Relaxed point defects in YCoC6N6 (P63/mmc)

Each is one defect in a periodic cell, named by the atoms that it adds and removes. Nearby atoms may have rearranged, and its site needn't be the most stable one. Unless it was free, the lattice is the bulk crystal's, which may come from another functional.

One interstitial H atom (C24Co4HN24Y4, net moment 1 μB), relaxed in r2SCAN with the lattice free:
57
Lattice="-3.6384 -6.4482 -0.0886 -7.3602 0.0472 0.0105 0.0399 -0.374 -26.0533" pbc="T T T"
H -5.974 -4.91 -25.734
C -5.387 -4.429 -24.972
C -1.061 -1.47 -24.957
C -5.82 -0.858 -24.897
N -4.751 -3.892 -24.186
N -1.862 -1.911 -24.233
N -4.935 -0.944 -24.142
Y -3.613 -2.228 -22.737
N -3.402 -4.175 -21.448
N -2.106 -1.192 -21.276
N -5.217 -1.472 -21.194
C -3.454 -5.075 -20.72
C -1.271 -0.787 -20.582
C -6.003 -0.928 -20.539
Co -3.553 -6.555 -19.591
C -9.567 -5.799 -18.499
C -4.824 -5.702 -18.519
C -7.348 -1.571 -18.4
N -8.749 -5.354 -17.812
N -5.604 -5.187 -17.835
N -7.362 -2.517 -17.733
Y -7.216 -4.39 -16.304
N -5.651 -5.397 -14.87
N -8.798 -5.319 -14.845
N -7.192 -2.594 -14.789
C -4.853 -5.883 -14.185
C -9.594 -5.809 -14.161
C -7.225 -1.662 -14.101
Co -7.261 -0.153 -13.005
C -3.572 -5.14 -12.004
C -1.207 -0.992 -11.944
C -5.946 -0.922 -11.926
N -3.599 -4.208 -11.317
N -2.004 -1.482 -11.261
N -5.144 -1.415 -11.252
Y -3.588 -2.411 -9.785
N -3.522 -4.28 -8.363
N -5.185 -1.549 -8.294
N -2.036 -1.485 -8.289
C -3.515 -5.224 -7.691
C -5.97 -1.051 -7.603
C -1.228 -1.03 -7.596
Co -7.252 -0.248 -6.512
C -9.546 -5.967 -5.535
C -4.806 -5.936 -5.516
C -7.275 -1.758 -5.414
N -8.723 -5.517 -4.856
N -5.583 -5.427 -4.824
N -7.281 -2.687 -4.722
Y -7.194 -4.582 -3.322
N -5.784 -5.791 -1.872
N -8.921 -5.258 -1.9
N -6.847 -2.907 -1.72
C -4.908 -6.227 -1.24
C -9.689 -5.819 -1.231
C -6.96 -1.955 -1.058
Co -7.229 -0.336 -0.085

One interstitial Na atom (C36Co6N36NaY6, net moment 1 μB), relaxed in r2SCAN with the lattice free:
85
Lattice="-11.1455 -6.5576 0.0628 11.0482 -6.389 -0.0362 -0.0575 -0.0262 12.9976" pbc="T T T"
Co -3.734 -6.51 0.042
Co 3.693 -6.421 0.011
Co -0.028 -0.038 0.061
C 0.051 -11.436 1.078
C -5.053 -7.264 1.135
C -2.413 -7.301 1.098
C 2.363 -7.203 1.065
C 4.962 -7.236 1.11
C -3.713 -5.001 1.144
C 3.735 -4.917 1.105
C 1.286 -0.843 1.12
C 9.58 -7.118 1.2
N 0.167 -10.446 1.698
N 1.557 -7.766 1.684
N -1.592 -7.789 1.756
N 5.702 -7.769 1.822
N -5.858 -7.733 1.824
N -3.717 -4.077 1.842
N 3.778 -3.986 1.789
N 2.106 -1.313 1.8
N 8.789 -7.625 1.888
Y -7.444 -8.694 3.307
Y -0.035 -8.698 3.27
Y -3.726 -2.249 3.348
N -0.099 -10.547 4.708
N -1.612 -7.792 4.748
N 1.552 -7.711 4.689
N 3.633 -3.976 4.732
N -8.997 -7.786 4.826
N -5.844 -7.806 4.79
N 5.743 -7.673 4.776
N -3.736 -4.105 4.801
N -2.149 -1.357 4.859
C -0.112 -11.469 5.411
C 2.319 -7.21 5.4
C 4.933 -7.187 5.445
C 3.614 -4.907 5.421
C -9.823 -7.334 5.5
C -5.031 -7.339 5.47
C -2.407 -7.327 5.451
C -3.729 -5.052 5.466
C -1.324 -0.835 5.482
Co -3.717 -6.571 6.544
Co 3.604 -6.426 6.508
Co -11.146 -6.573 6.572
C -1.421 -12.202 7.61
C -3.714 -8.085 7.636
C 3.613 -7.94 7.591
C -9.818 -5.781 7.615
C -5.032 -5.809 7.619
C -2.422 -5.768 7.618
C 2.283 -5.669 7.594
C 4.913 -5.656 7.598
C 0.005 -1.519 7.618
N 8.899 -5.192 8.222
N -3.727 -9.016 8.324
N 3.628 -8.878 8.272
N -8.986 -5.295 8.259
N -5.838 -5.324 8.294
N -1.646 -5.241 8.297
N 1.487 -5.208 8.298
N 5.721 -5.19 8.285
N -0.019 -2.454 8.301
Y 3.626 -10.739 9.686
Y -3.793 -10.844 9.813
Y -0.105 -4.283 9.794
N 1.949 -11.359 11.172
N 3.575 -8.892 11.236
N -2.177 -11.658 11.25
N -3.863 -8.988 11.269
N -1.651 -5.344 11.256
N -5.895 -5.244 11.288
N 1.516 -5.195 11.252
N 5.779 -5.228 11.258
N -0.216 -2.531 11.287
C -9.599 -5.884 11.756
C -1.397 -12.172 11.946
C -3.836 -8.051 11.949
C 3.627 -7.942 11.901
C -2.467 -5.793 11.945
C 2.334 -5.652 11.932
C 4.97 -5.691 11.944
C -5.098 -5.739 11.969
C -0.169 -1.596 11.978
Na 1.54 -9.664 12.816

One interstitial Zn atom (C36Co6N36Y6Zn), relaxed in r2SCAN with the lattice free:
85
Lattice="-11.1073 -6.4129 0 11.1072 -6.4127 0 0 0 13.0248" pbc="T T T"
C 0.017 -11.324 1.073
C -5.003 -7.182 1.075
C -2.374 -7.183 1.074
C 2.407 -7.183 1.073
C 5.036 -7.182 1.074
C -3.689 -4.907 1.075
C 3.722 -4.907 1.074
C -1.297 -0.775 1.074
C 1.33 -0.775 1.074
N 0.017 -10.391 1.76
N -5.81 -7.649 1.762
N -1.566 -7.65 1.76
N 1.6 -7.65 1.76
N 5.843 -7.648 1.762
N -3.688 -3.975 1.762
N 3.721 -3.976 1.762
N -2.104 -1.24 1.762
N 2.137 -1.241 1.762
Y 0.017 -8.563 3.245
Y 3.719 -2.151 3.245
Y -3.686 -2.15 3.245
N 0.017 -10.391 4.729
N -5.81 -7.649 4.728
N -1.566 -7.65 4.73
N 1.6 -7.65 4.729
N 5.843 -7.648 4.728
N -3.688 -3.975 4.728
N 3.721 -3.976 4.728
N -2.104 -1.24 4.728
N 2.137 -1.241 4.728
C 0.017 -11.324 5.416
C -5.003 -7.183 5.415
C -2.374 -7.183 5.416
C 2.407 -7.183 5.417
C 5.036 -7.182 5.416
C -3.689 -4.907 5.415
C 3.722 -4.907 5.416
C -1.297 -0.775 5.416
C 1.33 -0.775 5.416
Co -3.69 -6.423 6.5
Co 3.723 -6.424 6.501
Co 0.017 -0.017 6.501
C -3.689 -7.94 7.584
C 3.722 -7.94 7.585
C -9.777 -5.671 7.585
C -5.005 -5.664 7.585
C -2.376 -5.666 7.584
C 2.408 -5.666 7.585
C 5.038 -5.664 7.586
C 9.811 -5.67 7.585
C 0.017 -1.536 7.586
N -3.686 -8.871 8.273
N 3.719 -8.872 8.273
N -8.972 -5.203 8.273
N -5.812 -5.198 8.273
N -1.568 -5.202 8.273
N 1.6 -5.204 8.273
N 5.845 -5.198 8.274
N 9.006 -5.201 8.273
N 0.017 -2.468 8.274
Y -3.678 -10.695 9.757
Zn 0.016 -8.563 9.757
Y -7.396 -4.284 9.757
Y 0.016 -4.298 9.757
N -3.686 -8.871 11.242
N 3.719 -8.872 11.242
N -8.972 -5.203 11.242
N -5.812 -5.198 11.242
N -1.568 -5.202 11.242
N 1.6 -5.204 11.242
N 5.845 -5.198 11.241
N 9.006 -5.201 11.242
N 0.017 -2.468 11.241
C -3.689 -7.94 11.93
C 3.722 -7.94 11.93
C -9.777 -5.671 11.93
C -5.005 -5.664 11.93
C -2.376 -5.666 11.93
C 2.408 -5.666 11.93
C 5.038 -5.664 11.929
C 9.811 -5.67 11.93
C 0.017 -1.536 11.929
Co -3.69 -6.423 13.015
Co 3.723 -6.424 13.014
Co 0.017 -0.017 13.014

One interstitial Ag atom (AgC36Co6N36Y6, net moment 1 μB), relaxed in r2SCAN with the lattice free:
85
Lattice="11.0755 6.357 0 -0.0548 12.8095 -0.0002 0 -0.0001 13.0514" pbc="T T T"
Co 3.679 6.387 0.013
Co -0.05 12.792 0.019
C -0.003 1.499 1.104
C 2.364 5.634 1.1
C 4.993 5.63 1.096
C 3.681 7.907 1.097
C 1.261 12.033 1.106
C 6.042 12.027 1.089
C 8.672 11.989 1.09
C 7.368 14.269 1.078
C 9.705 18.387 1.099
N 1.555 5.175 1.79
N 5.8 5.16 1.781
N 3.68 8.839 1.786
N 11.063 8.788 1.792
N 9.47 11.522 1.788
N 2.068 11.564 1.792
N 5.227 11.606 1.796
N 7.323 15.185 1.788
N 8.893 17.921 1.782
Y 7.348 4.218 3.276
Y -0.017 4.254 3.276
Y 3.65 10.664 3.276
Ag 4.897 14.746 3.281
N 1.557 5.171 4.762
N 5.802 5.163 4.772
N 3.677 8.838 4.766
N 11.059 8.788 4.76
N 9.471 11.526 4.763
N 2.069 11.567 4.759
N 5.228 11.604 4.756
N 7.315 15.185 4.764
N 8.896 17.917 4.769
C -0.006 1.5 5.448
C 1.262 12.035 5.446
C 2.365 5.632 5.452
C 4.994 5.631 5.456
C 3.679 7.907 5.455
C 6.043 12.025 5.464
C 8.673 11.991 5.461
C 7.364 14.269 5.474
C 9.706 18.385 5.453
Co 3.679 6.386 6.539
Co -0.05 12.792 6.533
Co 7.366 12.755 6.556
C 3.685 4.866 7.623
C 2.37 7.147 7.626
C 4.995 7.134 7.626
C 9.77 7.097 7.622
C 7.367 11.235 7.634
C -0.039 11.279 7.62
C 6.054 13.522 7.643
C 8.684 13.503 7.638
C 1.267 13.551 7.618
N 3.698 3.935 8.313
N 1.57 7.619 8.317
N 5.806 7.585 8.318
N 8.967 7.562 8.315
N 7.378 10.302 8.321
N -0.026 10.352 8.314
N 2.074 14.009 8.312
N 5.245 13.997 8.323
N 9.494 13.967 8.324
Y -0.005 8.532 9.802
Y 7.392 8.477 9.802
Y 3.654 14.919 9.802
N 3.695 3.935 11.29
N 1.571 7.621 11.286
N 5.808 7.582 11.285
N 8.969 7.566 11.289
N 7.374 10.303 11.282
N -0.03 10.351 11.289
N 2.075 14.007 11.291
N 5.246 14 11.281
N 9.495 13.963 11.279
C 3.683 4.866 11.981
C 2.371 7.149 11.977
C 4.996 7.132 11.978
C 9.771 7.099 11.981
C 7.364 11.235 11.969
C -0.041 11.279 11.983
C 1.268 13.549 11.985
C 6.055 13.524 11.961
C 8.686 13.501 11.965
Co 7.366 12.755 13.047

One interstitial Be atom (BeC36Co6N36Y6), relaxed in r2SCAN with the lattice free:
85
Lattice="11.1091 6.2571 -0.0487 -0.0705 12.6391 0.0721 -0.0993 0.0738 13.1412" pbc="T T T"
Co 10.319 17.963 0.143
Be 1.152 12.787 0.651
C 3.679 7.841 1.022
C 5.931 12.049 1.019
C 4.861 5.44 1.101
C 2.263 5.675 1.072
C 8.607 11.818 1.107
C 7.497 14.21 1.074
C 0.544 11.126 1.245
C 9.291 5.854 1.433
C 0.828 1.55 1.496
N 3.665 8.789 1.689
N 1.623 11.215 1.742
N 5.03 11.679 1.651
N 5.586 4.881 1.811
N 1.421 5.345 1.796
N 9.384 11.293 1.787
N 7.58 15.149 1.751
N 0.479 2.498 2.056
N 8.431 5.988 2.212
Y 3.504 10.632 3.158
Y 7.309 4.261 3.286
Y 11.043 10.625 3.309
N 5.156 11.389 4.642
N 3.509 8.851 4.686
N 1.998 11.667 4.684
N 1.573 5.213 4.784
N 5.833 5.261 4.773
N 10.889 8.828 4.81
N 9.449 11.56 4.755
N 7.083 15.013 4.759
N 8.936 17.527 4.876
C 5.025 5.737 5.45
C 3.604 7.961 5.421
C 5.941 11.796 5.39
C 8.585 11.917 5.437
C 1.21 12.065 5.438
C 7.139 14.085 5.449
C 2.398 5.671 5.453
C 10.946 7.874 5.463
C 9.709 18.109 5.513
Co -0.045 0.065 6.538
Co 3.695 6.455 6.526
Co 7.216 12.564 6.519
C 1.237 0.857 7.645
C 3.758 4.937 7.6
C 9.739 6.99 7.643
C 2.333 7.109 7.603
C 4.983 7.216 7.646
C -0.042 11.13 7.598
C 7.316 11.06 7.628
C 5.881 13.27 7.605
C 8.497 13.35 7.614
N -0.052 10.135 8.189
N 3.798 4.008 8.289
N 1.462 7.462 8.276
N 5.079 13.739 8.295
N 9.302 13.802 8.311
N 2.005 1.351 8.359
N 8.947 7.424 8.37
N 5.778 7.619 8.384
N 7.415 10.18 8.374
Y -0.099 8.374 9.742
Y 3.657 14.805 9.811
Y 7.395 8.384 9.915
N 0.178 10.235 11.042
N 1.481 7.489 11.229
N 5.411 14.157 11.23
N 3.466 3.926 11.312
N 9.472 13.819 11.331
N 8.877 7.315 11.38
N 5.752 7.473 11.356
N 7.29 10.265 11.381
N 2.498 13.509 11.398
C 10.943 17.178 11.868
C 3.491 4.835 12.032
C 4.921 7.043 12.041
C 2.281 7.099 11.968
C 6.109 13.615 11.977
C 9.429 6.57 12.087
C 7.251 11.208 12.055
C 8.667 13.403 12.053
C 1.983 13.167 12.373
Co 3.544 6.361 13.114
Co 7.284 12.749 13.133
